Relaxed crystal structures

PdAl4Si (R-3m), relaxed in r2SCAN:
{"group": "R-3m", "cell": {"a": 4.222, "c": 20.371}, "sites": [["Pd", "3a", 0, 0, 0], ["Al", "6c", 0, 0, 0.1209], ["Al", "6c", 0, 0, 0.3694], ["Si", "3b", 0, 0, 0.5]]}

Al2Si (Fm-3m), relaxed in r2SCAN:
{"group": "Fm-3m", "cell": {"a": 6.026}, "sites": [["Si", "4a", 0, 0, 0], ["Al", "8c", 0.25, 0.25, 0.25]]}

V2Al (Fmmm), relaxed in r2SCAN:
{"group": "Fmmm", "cell": {"a": 3.184, "b": 4.138, "c": 12.638}, "sites": [["V", "8i", 0, 0, 0.3306], ["Al", "4a", 0, 0, 0]]}

HfCrAl (Amm2), relaxed in r2SCAN:
{"group": "Amm2", "cell": {"a": 8.48, "b": 5.352, "c": 8.959}, "sites": [["Hf", "4c", 0.1791, 0, 0], ["Hf", "4c", 0.3085, 0, 0.3332], ["Cr", "2a", 0, 0, 0.4982], ["Cr", "2b", 0.5, 0, 0.8348], ["Cr", "4d", 0, 0.2405, 0.2619], ["Al", "4c", 0.2443, 0, 0.6709], ["Al", "4e", 0.5, 0.243, 0.0794]]}
